Relaxed structures from a DFT study of one W atom on free-standing monolayer 1H-MoS2 with O in place of both S atoms of one column

They can include metastable forms and reference structures, such as a clean host or a free molecule. Learned potentials proposed many of the starting structures, and made any amorphous part.

A slab (Mo27O2S52W, net moment 4 μB), relaxed in r2SCAN+rVV10:
82
Lattice="14.2758 8.2421 0 -14.2758 8.2421 0 0 0 17" pbc="T T F"
S -1.602 2.996 6.766
S 10.876 8.129 6.766
S -9.507 5.489 6.936
S -6.349 5.508 6.939
S -3.195 5.536 6.941
S 0.015 5.513 6.945
S 3.162 5.468 6.939
S 6.332 5.485 6.936
S -11.079 8.229 6.927
S -7.924 8.242 6.937
S 1.583 8.245 6.936
S 4.737 8.226 6.937
S 7.882 8.24 6.941
S -4.755 8.267 6.938
S -1.584 8.257 6.936
S -9.52 10.978 6.939
S -6.35 10.99 6.937
S -3.155 11.012 6.939
S 0.007 10.998 6.939
S 3.176 10.983 6.937
S 6.331 10.986 6.938
S -4.769 13.713 6.946
S 1.61 13.722 6.926
S 1.57 2.671 6.96
S -4.786 2.762 6.955
S -1.529 13.791 6.961
O -13.981 8.072 7.213
Mo 12.907 9.029 7.385
Mo 3.162 3.629 8.494
Mo -6.365 3.674 8.496
Mo -3.216 3.708 8.494
Mo -0.001 3.677 8.492
Mo -11.085 6.4 8.496
Mo -7.929 6.414 8.496
Mo -4.766 6.442 8.496
Mo -1.586 6.43 8.494
Mo 1.589 6.416 8.495
Mo 4.744 6.393 8.495
Mo 7.912 6.4 8.495
Mo 11.088 6.405 8.492
Mo -12.666 9.049 8.494
Mo -9.506 9.146 8.496
Mo 6.313 9.148 8.496
Mo -6.345 9.166 8.496
Mo -3.164 9.179 8.495
Mo 0.001 9.167 8.495
Mo 3.165 9.154 8.495
Mo 9.454 9.173 8.494
Mo -7.938 11.899 8.495
Mo -4.762 11.899 8.495
Mo -1.562 11.932 8.494
Mo 1.601 11.902 8.496
Mo 4.756 11.902 8.496
Mo 0.108 14.687 8.493
W 12.897 9.034 9.599
O -14.008 8.088 9.802
S 1.572 2.674 10.026
S -4.788 2.764 10.036
S -3.193 5.536 10.048
S 0.015 5.512 10.042
S 3.162 5.468 10.05
S 7.883 8.238 10.048
S -3.154 11.011 10.05
S -4.768 13.714 10.043
S -1.53 13.788 10.026
S -9.507 5.489 10.056
S -6.349 5.508 10.053
S 6.332 5.485 10.053
S -11.082 8.23 10.064
S -7.923 8.242 10.055
S 1.582 8.245 10.053
S 4.737 8.225 10.053
S -4.754 8.268 10.053
S -1.584 8.257 10.053
S -9.52 10.98 10.051
S -6.35 10.991 10.053
S 0.006 10.997 10.051
S 3.176 10.983 10.055
S 6.331 10.986 10.053
S 1.608 13.724 10.064
S -1.599 2.986 10.232
S 10.885 8.133 10.234

A slab (Mo27O2S52W, net moment 2 μB), relaxed in r2SCAN+rVV10:
82
Lattice="14.2758 8.2421 0 -14.2758 8.2421 0 0 0 17" pbc="T T F"
S -11.107 8.188 6.007
S 11.104 8.188 6.007
S -1.562 2.749 6.061
S 1.56 2.748 6.062
S -4.742 2.76 6.071
S 4.739 2.761 6.072
S -6.335 5.5 6.082
S -3.164 5.474 6.109
S -0.001 5.486 6.117
S 3.162 5.474 6.11
S 6.333 5.5 6.083
S -7.926 8.24 6.067
S -4.74 8.247 6.097
S -1.579 8.247 6.117
S 1.577 8.247 6.117
S 4.738 8.247 6.097
S 7.923 8.24 6.067
S -6.339 10.993 6.083
S -3.141 11.019 6.109
S -0.001 11.02 6.121
S 3.139 11.019 6.109
S 6.337 10.993 6.083
S -4.749 13.732 6.082
S 4.747 13.732 6.082
S -1.517 13.825 6.125
S 1.514 13.825 6.125
O -0.001 0.042 6.533
Mo -6.342 3.664 7.634
Mo 6.34 3.664 7.634
Mo -11.117 6.42 7.636
Mo -7.934 6.411 7.629
Mo 7.932 6.411 7.629
Mo 11.115 6.42 7.636
Mo -12.7 9.14 7.565
Mo 12.698 9.14 7.563
Mo -9.53 9.159 7.601
Mo -6.346 9.159 7.635
Mo 6.344 9.159 7.636
Mo 9.528 9.159 7.601
Mo -4.755 11.914 7.646
Mo 4.752 11.914 7.645
Mo -3.162 3.625 7.653
Mo -0.001 3.634 7.658
Mo 3.159 3.624 7.654
Mo -4.754 6.408 7.652
Mo -1.585 6.402 7.67
Mo 1.583 6.401 7.67
Mo 4.752 6.408 7.653
Mo -3.164 9.175 7.662
Mo -0.001 9.174 7.674
Mo 3.162 9.175 7.662
Mo -1.564 11.958 7.672
Mo 1.562 11.958 7.672
Mo -0.001 14.859 7.715
S -9.522 5.505 9.192
S -6.352 5.495 9.194
S -3.177 5.47 9.208
S -0.001 5.477 9.219
S 3.175 5.469 9.209
S 6.35 5.495 9.194
S 9.52 5.505 9.192
S -7.951 8.247 9.175
S -4.763 8.25 9.202
S -1.59 8.247 9.223
S 1.588 8.247 9.223
S 4.761 8.25 9.203
S 7.949 8.247 9.176
S -11.127 8.254 9.151
S 11.126 8.254 9.15
S -9.51 10.968 9.183
S -6.348 10.99 9.191
S -3.164 11.022 9.213
S -0.001 11.021 9.23
S 3.162 11.022 9.213
S 6.346 10.99 9.191
S 9.508 10.968 9.183
S -1.552 13.832 9.224
S 1.55 13.832 9.224
S 1.522 2.65 9.277
S -1.525 2.65 9.274
W -0.002 0.717 9.642
O 0.005 16.158 10.993

A slab (Mo27O2S52W, net moment 2 μB), relaxed in r2SCAN+rVV10:
82
Lattice="14.2758 8.2421 0 -14.2758 8.2421 0 0 0 17" pbc="T T F"
S -10.885 8.074 6.839
S -1.541 2.923 6.922
S -6.27 5.446 6.949
S 6.248 5.396 6.934
S -3.144 5.695 6.87
S 0.009 5.684 6.871
S 7.704 8.072 6.858
S 10.926 8.133 6.903
S -7.847 8.191 6.941
S 4.678 8.186 6.941
S -4.73 8.307 6.941
S 1.585 8.301 6.938
S -1.569 8.373 6.934
S -9.56 10.917 6.946
S 6.399 10.923 6.949
S -6.364 10.977 6.939
S 3.203 10.995 6.94
S -3.148 11.072 6.948
S 0.028 11.063 6.941
S 4.869 13.644 6.933
S -4.815 13.698 6.942
S 1.478 2.56 7.011
S 3.116 5.42 6.952
S 9.632 10.883 7.02
S -1.505 13.85 6.962
S 1.627 13.759 6.951
O -13.996 8.203 7.31
W -0.288 1.464 8.5
Mo 3.129 3.57 8.5
Mo -3.121 4.025 8.5
Mo 0.006 4.008 8.5
Mo 4.689 6.341 8.5
Mo 7.801 6.313 8.5
Mo -7.85 6.352 8.5
Mo -4.72 6.478 8.5
Mo 1.578 6.47 8.5
Mo -1.566 6.56 8.5
Mo -12.327 8.792 8.5
Mo 9.162 8.846 8.5
Mo -9.445 9.071 8.5
Mo 6.266 9.067 8.5
Mo -6.315 9.163 8.5
Mo -3.151 9.245 8.5
Mo 0.016 9.24 8.5
Mo 3.156 9.171 8.5
Mo 11.439 9.774 8.5
Mo -7.983 11.834 8.5
Mo 4.822 11.845 8.5
Mo 7.987 11.847 8.5
Mo -4.788 11.905 8.5
Mo 1.629 11.93 8.5
Mo -1.54 11.992 8.5
Mo -3.207 14.594 8.5
Mo 3.315 14.565 8.5
Mo 0.099 14.765 8.5
O -13.996 8.203 9.69
S 1.478 2.56 9.989
S 3.116 5.42 10.048
S 9.633 10.883 9.98
S -1.505 13.85 10.038
S 1.627 13.759 10.049
S -1.541 2.923 10.078
S -6.27 5.446 10.051
S 6.248 5.396 10.066
S -3.144 5.695 10.13
S 0.009 5.684 10.129
S 7.704 8.072 10.142
S 10.926 8.133 10.098
S -7.847 8.191 10.059
S 4.678 8.186 10.06
S -4.73 8.307 10.06
S 1.585 8.301 10.062
S -1.569 8.373 10.067
S -9.56 10.917 10.055
S 6.399 10.923 10.052
S -6.364 10.977 10.062
S 3.203 10.995 10.061
S -3.148 11.072 10.052
S 0.028 11.063 10.059
S 4.869 13.644 10.068
S -4.815 13.698 10.058
S -10.885 8.074 10.161

A slab (Mo27O2S52W, net moment 2 μB), relaxed in r2SCAN+rVV10:
82
Lattice="14.2758 8.2421 0 -14.2758 8.2421 0 0 0 17" pbc="T T F"
S -1.606 3 6.768
S 10.874 8.132 6.767
S -9.51 5.49 6.938
S -6.352 5.51 6.94
S -3.199 5.539 6.943
S 0.012 5.516 6.946
S 3.159 5.47 6.94
S 6.329 5.487 6.938
S -11.081 8.231 6.928
S -7.927 8.243 6.938
S 1.579 8.247 6.938
S 4.734 8.228 6.939
S 7.878 8.242 6.943
S -4.759 8.269 6.939
S -1.588 8.259 6.938
S -9.524 10.98 6.94
S -6.353 10.992 6.938
S -3.158 11.013 6.94
S 0.004 10.999 6.94
S 3.173 10.984 6.938
S 6.328 10.988 6.94
S -4.772 13.715 6.946
S 1.607 13.723 6.927
S 1.565 2.673 6.961
S -4.79 2.765 6.956
S -1.533 13.792 6.961
O -13.984 8.073 7.213
Mo -1.371 0.79 7.386
Mo 3.158 3.63 8.495
Mo -6.368 3.676 8.498
Mo -3.221 3.711 8.495
Mo -0.006 3.679 8.493
Mo 6.334 3.659 8.496
Mo -11.088 6.401 8.497
Mo -7.933 6.416 8.498
Mo -4.769 6.444 8.498
Mo -1.59 6.433 8.496
Mo 1.585 6.418 8.496
Mo 4.741 6.394 8.496
Mo 7.91 6.401 8.496
Mo 11.086 6.406 8.492
Mo -12.669 9.049 8.494
Mo -9.51 9.148 8.497
Mo 6.31 9.15 8.498
Mo -6.348 9.168 8.497
Mo -3.168 9.18 8.496
Mo -0.002 9.168 8.496
Mo 3.162 9.155 8.497
Mo 9.451 9.175 8.495
Mo -4.766 11.901 8.496
Mo -1.566 11.933 8.495
Mo 1.598 11.903 8.497
Mo 4.753 11.903 8.498
Mo 0.104 14.689 8.494
W -1.379 0.795 9.599
O -14.01 8.088 9.802
S 1.567 2.675 10.027
S -4.791 2.765 10.038
S -3.196 5.538 10.05
S 0.011 5.514 10.044
S 7.881 8.24 10.05
S -4.77 13.716 10.043
S -1.534 13.789 10.027
S -9.51 5.49 10.057
S -6.352 5.51 10.055
S 3.158 5.47 10.051
S 6.329 5.487 10.055
S -11.085 8.231 10.065
S -7.927 8.244 10.057
S 1.578 8.247 10.055
S 4.734 8.227 10.055
S -4.758 8.27 10.055
S -1.588 8.259 10.055
S -9.524 10.982 10.052
S -6.353 10.993 10.055
S -3.158 11.013 10.051
S 0.003 10.999 10.052
S 3.172 10.984 10.057
S 6.327 10.987 10.055
S 1.604 13.726 10.065
S -1.603 2.988 10.233
S 10.885 8.135 10.233

A slab (Mo27O2S52W, net moment 2 μB), relaxed in r2SCAN+rVV10:
82
Lattice="14.2758 8.2421 0 -14.2758 8.2421 0 0 0 17" pbc="T T F"
S 1.961 13.321 6.621
S -11.341 8.193 6.833
S 1.536 2.873 6.945
S -7.97 8.237 6.948
S 4.89 13.633 6.906
S 4.722 2.748 6.964
S -1.647 2.824 7.024
S -6.316 5.477 6.998
S -3.184 5.52 7.03
S -0.027 5.541 7.033
S 3.167 5.506 7.029
S 6.36 5.486 7.018
S 1.586 8.22 7.05
S 4.789 8.196 7.042
S 7.962 8.223 7.043
S -4.766 8.256 7.004
S -1.602 8.25 7.037
S 3.234 10.838 7.023
S 6.389 10.926 7.013
S -6.328 11.007 6.998
S -0.013 10.954 7.036
S 9.521 10.985 7.039
O -0.119 0.539 7.145
S 11.141 8.264 7.055
S -3.129 11.033 7.058
S -4.686 13.768 7.07
W 0.759 15.247 7.105
S -1.266 13.951 7.359
Mo 3.234 14.481 8.348
Mo 1.366 1.075 8.434
Mo 3.143 3.651 8.549
Mo -7.934 6.396 8.511
Mo -9.617 9.125 8.459
Mo -6.384 9.158 8.528
Mo 1.629 11.781 8.539
Mo -7.949 11.879 8.541
Mo 4.803 11.851 8.545
Mo -1.579 1.008 8.562
Mo -3.198 3.703 8.599
Mo -0.029 3.714 8.579
Mo -4.773 6.427 8.57
Mo -1.61 6.431 8.599
Mo 1.576 6.402 8.6
Mo 4.772 6.376 8.589
Mo 7.943 6.391 8.594
Mo -0.009 9.138 8.601
Mo 3.206 9.09 8.609
Mo 6.371 9.123 8.598
Mo -3.194 9.169 8.583
Mo 9.534 9.164 8.605
Mo -4.747 11.915 8.59
Mo -1.536 11.89 8.645
Mo 7.933 11.896 8.578
Mo 11.122 6.467 8.676
Mo -0.041 14.827 9.244
O -0.071 0.234 9.719
S -11.276 8.177 9.899
S -8.033 8.248 10.039
S 1.55 2.741 10.129
S 6.347 5.438 10.132
S -6.374 5.512 10.108
S 3.172 5.455 10.135
S -4.815 8.262 10.114
S -9.558 10.905 10.06
S 3.218 10.937 10.127
S -6.373 10.968 10.103
S 6.359 10.971 10.138
S 1.752 13.637 10.118
S 4.757 13.725 10.052
S -4.774 2.762 10.154
S -1.606 2.785 10.151
S -3.206 5.529 10.155
S -0.022 5.515 10.159
S 9.501 5.491 10.171
S 1.585 8.216 10.163
S 4.793 8.19 10.164
S 7.953 8.22 10.157
S -1.619 8.254 10.154
S 11.152 8.323 10.176
S -3.183 10.975 10.156
S 0.049 10.954 10.157
S -1.75 13.639 10.379

A slab (Mo27O2S52W, net moment 2 μB), relaxed in r2SCAN+rVV10:
82
Lattice="14.2758 8.2421 0 -14.2758 8.2421 0 0 0 17" pbc="T T F"
S -11.026 8.148 6.509
S 11.015 8.144 6.509
S -1.569 2.795 6.621
S 1.572 2.811 6.607
S -6.339 5.497 6.58
S -3.177 5.48 6.6
S -0.002 5.514 6.608
S 3.172 5.49 6.597
S 6.333 5.498 6.579
S -7.868 8.222 6.557
S 7.86 8.222 6.558
S -4.723 8.25 6.582
S -1.578 8.254 6.607
S 1.57 8.258 6.605
S 4.717 8.254 6.581
S -9.505 10.991 6.583
S -6.321 11.003 6.584
S -3.141 11.034 6.624
S 3.134 11.036 6.622
S 6.315 11.005 6.585
S 9.502 10.989 6.587
S -4.737 13.739 6.634
S 4.728 13.742 6.634
S -0.005 11.04 6.654
S -1.486 13.867 6.78
S 1.475 13.866 6.778
O -0.003 0.155 7.776
Mo -7.907 6.414 8.144
Mo -4.755 6.417 8.143
Mo 4.75 6.42 8.142
Mo 7.899 6.413 8.145
Mo -9.433 9.12 8.116
Mo 9.425 9.119 8.119
Mo -6.314 9.158 8.131
Mo 6.306 9.16 8.131
Mo 12.33 9.232 8.131
Mo -12.344 9.253 8.119
Mo -7.92 11.909 8.134
Mo 7.915 11.909 8.136
Mo -3.191 3.657 8.163
Mo 0.007 3.746 8.209
Mo 3.188 3.666 8.159
Mo -11.088 6.434 8.23
Mo -1.59 6.416 8.165
Mo 1.584 6.421 8.164
Mo 11.074 6.433 8.232
Mo -3.161 9.172 8.157
Mo -0.003 9.17 8.175
Mo 3.154 9.175 8.156
Mo -4.76 11.907 8.169
Mo -1.592 11.931 8.228
Mo 1.584 11.93 8.227
Mo 4.752 11.91 8.169
Mo -0.003 14.678 8.505
W -0.006 0.909 9.662
S -9.472 5.493 9.735
S -6.335 5.493 9.698
S -3.192 5.495 9.709
S 3.188 5.501 9.707
S 6.327 5.492 9.697
S 9.461 5.489 9.736
S -0.001 5.557 9.745
S -7.872 8.239 9.697
S -4.747 8.246 9.7
S -1.594 8.248 9.721
S 4.739 8.249 9.699
S 7.862 8.238 9.698
S 1.588 8.251 9.721
S -9.475 10.972 9.677
S -6.35 10.983 9.7
S -3.193 10.979 9.739
S 3.186 10.981 9.739
S 6.341 10.986 9.7
S 9.469 10.97 9.682
S -1.564 2.777 9.834
S 1.571 2.781 9.829
S -10.967 8.28 9.757
S 10.95 8.272 9.768
S -0.004 10.977 9.76
S -1.658 13.682 9.853
S 1.65 13.681 9.852
O 0.009 15.822 10.491
